Relaxed structures from a DFT study of one Sn atom on free-standing monolayer 1H-MoS2 with two neighbouring S vacancies in the upper face

They can include metastable forms and reference structures, such as a clean host or a free molecule. Learned potentials proposed many of the starting structures, and made any amorphous part.

A slab (Mo27S52Sn), relaxed in r2SCAN+rVV10:
80
Lattice="14.2758 8.2421 0 -14.2758 8.2421 0 0 0 17" pbc="T T F"
S -0.805 1.389 6.523
S 2.379 1.415 6.603
S -2.402 4.115 6.63
S 0.803 4.113 6.632
S -10.301 6.869 6.635
S 10.309 9.638 6.636
S 2.381 12.348 6.646
S -2.378 15.108 6.601
S 0.766 15.109 6.582
S -5.559 4.125 6.691
S 3.97 4.123 6.704
S 7.136 4.124 6.717
S -7.14 6.878 6.7
S -3.975 6.874 6.7
S -0.799 6.877 6.682
S 2.382 6.865 6.7
S 5.552 6.868 6.716
S 8.723 6.872 6.695
S -8.731 9.629 6.705
S -5.558 9.624 6.718
S -2.387 9.62 6.703
S 0.789 9.615 6.697
S 3.965 9.609 6.706
S 7.139 9.616 6.701
S -3.964 12.368 6.704
S -0.802 12.355 6.653
S 5.555 12.358 6.69
Mo 0.735 2.237 8.117
Mo -2.33 2.262 8.134
Mo -11.949 7.804 8.107
Mo 13.484 7.853 8.071
Mo 3.932 2.284 8.242
Mo -7.143 5.041 8.25
Mo -3.962 5.025 8.237
Mo -0.799 5.003 8.195
Mo 2.365 5.018 8.24
Mo -8.748 7.788 8.239
Mo 0.788 7.777 8.249
Mo 10.354 7.807 8.204
Mo -0.794 10.544 8.245
Mo 2.372 10.542 8.245
Mo 8.742 10.536 8.24
Mo -2.351 13.316 8.223
Mo 0.793 13.3 8.161
Mo 3.942 13.289 8.215
Mo 5.547 5.036 8.272
Mo 8.734 5.048 8.261
Mo -5.557 7.785 8.265
Mo -2.382 7.781 8.252
Mo 3.96 7.781 8.267
Mo 7.148 7.791 8.262
Mo -7.148 10.536 8.273
Mo -3.962 10.542 8.266
Mo 5.552 10.533 8.256
S 2.224 1.316 9.745
S -2.335 4.038 9.743
S 0.733 4.014 9.734
S -10.413 6.885 9.742
S 12.011 6.965 9.741
S 10.415 9.62 9.748
S -5.545 4.12 9.801
S 3.936 4.106 9.81
S 7.143 4.13 9.825
S -0.796 6.825 9.783
S 2.36 6.846 9.81
S -7.164 6.871 9.808
S -3.959 6.85 9.808
S 5.556 6.874 9.823
S 8.774 6.897 9.794
S -8.762 9.609 9.807
S -5.552 9.62 9.824
S -2.37 9.62 9.811
S 0.788 9.619 9.8
S 3.956 9.628 9.812
S 7.158 9.626 9.81
S -3.933 12.398 9.803
S -0.761 12.428 9.775
S 2.347 12.422 9.773
S 5.528 12.38 9.792
Sn 0.739 15.324 10.477

A slab (Mo27S52Sn), relaxed in r2SCAN+rVV10:
80
Lattice="14.2758 8.2421 0 -14.2758 8.2421 0 0 0 17" pbc="T T F"
S 0.817 15.084 6.523
S -0.791 1.342 6.584
S -2.376 4.122 6.647
S 0.813 4.122 6.635
S -10.296 6.873 6.632
S -11.845 9.588 6.603
S -0.759 12.343 6.636
S 2.379 12.339 6.631
S -2.366 15.105 6.601
S -5.539 4.111 6.698
S 3.989 4.102 6.704
S -7.123 6.864 6.701
S -3.956 6.864 6.706
S -0.781 6.867 6.691
S 2.402 6.854 6.701
S 5.572 6.852 6.718
S 8.744 6.86 6.704
S -8.704 9.611 6.704
S -5.536 9.609 6.716
S -2.363 9.609 6.701
S 0.809 9.6 6.691
S 3.982 9.597 6.701
S 7.153 9.6 6.704
S 10.314 9.605 6.654
S 5.572 12.347 6.683
S -7.121 12.352 6.717
S -3.948 12.353 6.695
Mo 0.8 2.227 8.108
Mo -11.954 7.754 8.117
Mo 0.809 13.328 8.134
Mo -0.718 15.984 8.073
Mo -2.345 2.271 8.162
Mo -3.944 5.018 8.246
Mo -0.781 5.004 8.215
Mo 2.387 5.007 8.24
Mo -8.732 7.774 8.24
Mo 10.371 7.783 8.224
Mo -10.316 10.498 8.242
Mo -0.765 10.537 8.241
Mo 2.386 10.533 8.237
Mo 8.75 10.518 8.246
Mo -2.322 13.298 8.204
Mo 3.949 13.283 8.195
Mo -7.131 5.029 8.25
Mo 5.566 5.019 8.273
Mo -5.542 7.773 8.268
Mo -2.362 7.777 8.257
Mo 0.809 7.77 8.25
Mo 3.979 7.772 8.266
Mo 7.164 7.775 8.267
Mo -7.125 10.521 8.272
Mo -3.939 10.53 8.262
Mo 5.564 10.524 8.253
Mo -5.521 13.274 8.261
S 0.772 4.017 9.742
S -10.417 6.863 9.734
S -12.009 9.502 9.746
S -0.721 12.444 9.749
S 2.345 12.436 9.743
S -2.224 15.153 9.742
S -5.536 4.108 9.802
S -2.328 4.056 9.774
S 3.956 4.084 9.807
S -3.944 6.847 9.813
S -0.775 6.832 9.793
S 2.384 6.837 9.808
S -7.151 6.856 9.81
S 5.57 6.858 9.825
S 8.786 6.872 9.804
S -8.736 9.591 9.81
S -5.529 9.609 9.823
S -2.345 9.621 9.811
S 0.811 9.615 9.801
S 3.969 9.623 9.809
S 7.162 9.614 9.813
S 10.399 9.604 9.776
S -7.112 12.356 9.825
S -3.9 12.384 9.794
S 5.529 12.375 9.784
Sn -0.619 1.21 10.477

A slab (Mo27S52Sn), relaxed in r2SCAN+rVV10:
80
Lattice="14.2758 8.2421 0 -14.2758 8.2421 0 0 0 17" pbc="T T F"
Sn -0.76 16.043 5.965
S -0.767 1.438 7.723
S -11.765 9.69 7.693
S 0.859 15.1 7.729
S -2.389 4.136 7.829
S 0.843 4.155 7.801
S 11.865 6.849 7.761
S -10.257 6.893 7.803
S 10.277 9.647 7.816
S -0.782 12.318 7.817
S 2.389 12.347 7.83
S -5.551 4.137 7.897
S 7.164 4.135 7.924
S 4.017 4.156 7.89
S -7.108 6.882 7.902
S -3.954 6.877 7.911
S -0.778 6.875 7.888
S 2.407 6.887 7.901
S 5.567 6.885 7.927
S 8.717 6.879 7.899
S -8.667 9.641 7.891
S -5.529 9.62 7.927
S -2.37 9.606 7.909
S 0.809 9.607 7.898
S 3.98 9.62 7.912
S 7.135 9.628 7.909
S -3.958 12.351 7.899
S 5.566 12.372 7.889
Mo 0.889 2.206 9.213
Mo 13.499 7.796 9.23
Mo -11.921 7.908 9.215
Mo -2.368 2.236 9.301
Mo 0.755 13.313 9.303
Mo 3.98 2.297 9.405
Mo -3.946 5.026 9.44
Mo -0.775 4.995 9.388
Mo 2.398 5.03 9.422
Mo -8.72 7.802 9.422
Mo 10.358 7.827 9.388
Mo -0.774 10.542 9.441
Mo 8.743 10.541 9.44
Mo 2.381 10.553 9.44
Mo -2.317 13.298 9.389
Mo 3.939 13.314 9.389
Mo -7.134 5.052 9.455
Mo 5.576 5.05 9.477
Mo 8.76 5.057 9.465
Mo -5.534 7.785 9.478
Mo -2.358 7.776 9.463
Mo 0.809 7.778 9.454
Mo 3.976 7.797 9.478
Mo 7.159 7.803 9.472
Mo -7.113 10.544 9.477
Mo -3.938 10.539 9.472
Mo 5.557 10.553 9.464
S 2.257 1.303 10.924
S -2.314 4.01 10.927
S 0.782 3.961 10.879
S -10.453 6.938 10.88
S 12.091 6.981 10.902
S 2.317 12.473 10.929
S -5.533 4.124 11.003
S 3.957 4.103 10.997
S 7.171 4.139 11.031
S -3.936 6.844 11.02
S -0.768 6.808 10.986
S 2.38 6.843 11.013
S -7.159 6.88 11.013
S 5.571 6.885 11.035
S 8.801 6.908 10.994
S -8.743 9.616 10.998
S -5.527 9.623 11.035
S -2.343 9.622 11.02
S 0.806 9.629 11.003
S 7.163 9.642 11.02
S 10.422 9.614 10.954
S 3.96 9.651 11.021
S -3.892 12.409 10.995
S 5.513 12.413 10.987
S -0.738 12.459 10.955

A slab (Mo27S52Sn), relaxed in r2SCAN+rVV10:
80
Lattice="14.2758 8.2421 0 -14.2758 8.2421 0 0 0 17" pbc="T T F"
S 10.845 9.616 6.01
Sn -0.798 1.242 6.736
S 0.747 15.12 7.694
S 2.318 1.427 7.753
S -5.501 4.119 7.842
S -2.278 4.071 7.82
S 0.816 4.138 7.783
S -10.309 6.897 7.754
S -7.115 6.88 7.84
S -0.752 12.348 7.81
S 2.372 12.358 7.79
S 5.587 12.36 7.823
S -2.322 15.115 7.784
S 3.998 4.115 7.867
S -3.926 6.855 7.863
S -0.755 6.891 7.851
S 2.424 6.871 7.86
S 5.601 6.864 7.884
S 8.78 6.86 7.874
S -8.735 9.635 7.856
S -5.533 9.616 7.874
S -2.351 9.617 7.867
S 0.826 9.614 7.856
S 4.003 9.613 7.855
S 7.201 9.608 7.86
S -7.108 12.359 7.882
S -3.933 12.359 7.864
S 10.496 9.628 7.969
Mo -12 7.801 9.219
Mo 0.653 2.302 9.285
Mo 13.534 7.818 9.261
Mo 0.806 13.347 9.31
Mo 3.953 13.305 9.33
Mo -2.071 2.281 9.361
Mo 3.916 2.269 9.393
Mo -7.108 5.042 9.384
Mo -3.906 5.003 9.401
Mo -0.74 5.031 9.38
Mo 2.407 5.026 9.401
Mo 5.578 5.025 9.435
Mo 10.414 7.732 9.412
Mo -8.744 7.789 9.371
Mo -5.531 7.773 9.413
Mo -2.342 7.781 9.417
Mo 0.834 7.787 9.415
Mo 4.003 7.789 9.424
Mo 7.203 7.785 9.43
Mo -7.135 10.523 9.426
Mo -3.934 10.532 9.425
Mo -0.749 10.542 9.41
Mo 5.595 10.537 9.398
Mo 2.407 10.552 9.394
Mo 8.784 10.552 9.405
Mo -5.508 13.278 9.432
Mo -2.3 13.289 9.384
S -10.449 6.903 10.842
S 2.114 1.248 10.871
S -2.271 4.04 10.943
S 0.794 4.017 10.909
S -7.156 6.867 10.943
S 10.509 9.615 10.905
S -0.7 12.442 10.928
S 5.544 12.398 10.917
S 2.37 12.458 10.897
S -2.148 15.168 10.899
S -5.51 4.126 10.952
S 3.961 4.081 10.967
S -3.93 6.839 10.962
S -0.751 6.855 10.963
S 2.412 6.853 10.972
S 5.594 6.872 10.981
S 8.805 6.869 10.99
S -8.772 9.594 10.953
S -5.535 9.604 10.975
S -2.337 9.622 10.973
S 0.839 9.631 10.965
S 4 9.644 10.96
S 7.201 9.634 10.966
S -7.108 12.351 10.987
S -3.887 12.38 10.965

A slab (Mo27S52Sn), relaxed in r2SCAN+rVV10:
80
Lattice="14.2758 8.2421 0 -14.2758 8.2421 0 0 0 17" pbc="T T F"
S -0.828 1.474 5.396
Sn -0.674 1.44 7.59
S -2.372 4.035 8.419
S 0.814 4.085 8.406
S -10.31 6.891 8.395
S -0.793 6.851 8.45
S 11.884 6.927 8.358
S -11.876 9.613 8.36
S 10.302 9.596 8.407
S -0.782 12.378 8.411
S 2.343 12.372 8.401
S 5.55 12.357 8.444
S 0.714 15.203 8.366
S -5.56 4.116 8.454
S 3.979 4.111 8.486
S -7.14 6.877 8.465
S -3.964 6.854 8.463
S 2.383 6.852 8.472
S 5.55 6.859 8.496
S 8.715 6.865 8.476
S -8.724 9.628 8.483
S -5.548 9.62 8.489
S -2.378 9.618 8.468
S 0.784 9.609 8.459
S 3.955 9.61 8.469
S 7.13 9.605 8.47
S -7.133 12.362 8.5
S -3.954 12.378 8.472
Mo 13.374 7.991 9.828
Mo -2.339 2.132 9.923
Mo 0.772 2.178 9.893
Mo -11.957 7.781 9.882
Mo 0.789 13.371 9.908
Mo -7.147 5.037 10.008
Mo -3.954 4.997 9.998
Mo -0.785 4.968 9.963
Mo 2.374 5.004 10.019
Mo -8.748 7.784 10.009
Mo -5.548 7.772 10.029
Mo -2.373 7.767 10.014
Mo 0.788 7.768 10.015
Mo 3.954 7.781 10.037
Mo 7.143 7.786 10.041
Mo 10.342 7.802 9.991
Mo -10.34 10.509 10.021
Mo -7.138 10.527 10.049
Mo -3.948 10.544 10.032
Mo 5.543 10.535 10.018
Mo 8.732 10.526 10.008
Mo -0.786 10.555 10.005
Mo 2.359 10.554 10.001
Mo -5.533 13.288 10.041
Mo -2.329 13.341 9.976
Mo 3.931 13.3 9.959
Mo 5.55 5.027 10.055
S -2.328 3.982 11.5
S 0.749 3.979 11.497
S -0.793 6.803 11.544
S -10.429 6.871 11.508
S 12.098 7.002 11.503
S -12.062 9.489 11.514
S 10.399 9.619 11.544
S 5.511 12.387 11.545
S -0.732 12.473 11.516
S 2.326 12.462 11.509
S -5.546 4.115 11.558
S 3.938 4.087 11.591
S -3.95 6.826 11.567
S 2.36 6.84 11.579
S -7.161 6.862 11.573
S 5.547 6.874 11.601
S 8.766 6.886 11.584
S -8.756 9.598 11.584
S -5.534 9.609 11.591
S -2.357 9.618 11.572
S 0.787 9.624 11.562
S 3.941 9.641 11.573
S 7.143 9.631 11.58
S -7.122 12.362 11.604
S -3.899 12.406 11.566

A slab (Mo27S52Sn), relaxed in r2SCAN+rVV10:
80
Lattice="14.2758 8.2421 0 -14.2758 8.2421 0 0 0 17" pbc="T T F"
S -0.815 1.899 6.589
S -2.632 14.962 6.921
S -2.47 4.35 7.044
S 0.843 4.225 7.13
S 10.178 9.687 7.057
S 2.553 12.222 7.068
S -0.834 12.278 7.129
S 2.376 1.38 7.164
S -5.584 4.188 7.201
S -10.238 6.86 7.176
S 8.647 6.862 7.209
S -3.999 6.974 7.247
S -0.804 6.959 7.206
S 4.017 9.539 7.23
S 0.795 9.598 7.238
S 7.108 9.604 7.217
S -4.004 12.344 7.246
S 5.601 12.353 7.221
S 3.968 4.107 7.281
S 7.118 4.12 7.298
S 5.541 6.83 7.277
S -7.126 6.916 7.263
S 2.391 6.865 7.261
S -8.739 9.638 7.292
S -2.387 9.646 7.27
S -5.576 9.656 7.301
S 0.855 14.994 7.316
Sn 13.041 8.343 8.052
Mo 0.668 2.356 8.546
Mo -2.427 2.492 8.455
Mo 0.913 13.033 8.56
Mo -3.983 5.109 8.745
Mo -0.817 5.076 8.679
Mo -11.833 7.757 8.709
Mo 10.276 7.86 8.651
Mo 8.71 10.573 8.721
Mo -2.367 13.298 8.727
Mo 3.991 13.259 8.732
Mo 3.902 2.272 8.812
Mo 2.355 5.026 8.801
Mo -7.132 5.064 8.792
Mo 8.73 5.063 8.814
Mo -8.726 7.787 8.811
Mo -5.562 7.824 8.844
Mo -2.386 7.821 8.811
Mo 0.791 7.786 8.798
Mo 3.975 7.756 8.829
Mo 7.129 7.791 8.803
Mo 2.438 10.467 8.753
Mo 5.566 10.519 8.789
Mo -3.964 10.563 8.839
Mo -0.775 10.556 8.798
Mo 5.536 5.027 8.855
Mo -7.161 10.549 8.863
Mo 0.085 15.083 9.614
S 0.668 4.028 10.24
S -2.352 4.091 10.206
S 10.439 9.708 10.155
S 2.103 1.315 10.252
S -5.533 4.136 10.315
S -10.373 6.837 10.323
S -0.8 6.841 10.322
S 8.788 6.945 10.311
S 11.955 6.925 10.285
S 0.821 9.624 10.338
S 7.178 9.643 10.335
S 2.413 12.333 10.258
S -3.914 12.428 10.349
S 5.553 12.369 10.327
S -0.701 12.536 10.323
S 3.905 4.087 10.386
S 7.148 4.15 10.405
S 2.354 6.843 10.371
S -7.153 6.874 10.382
S -3.96 6.882 10.368
S 5.564 6.869 10.394
S -8.789 9.607 10.388
S -5.552 9.65 10.411
S 3.991 9.601 10.361
S -2.35 9.653 10.378
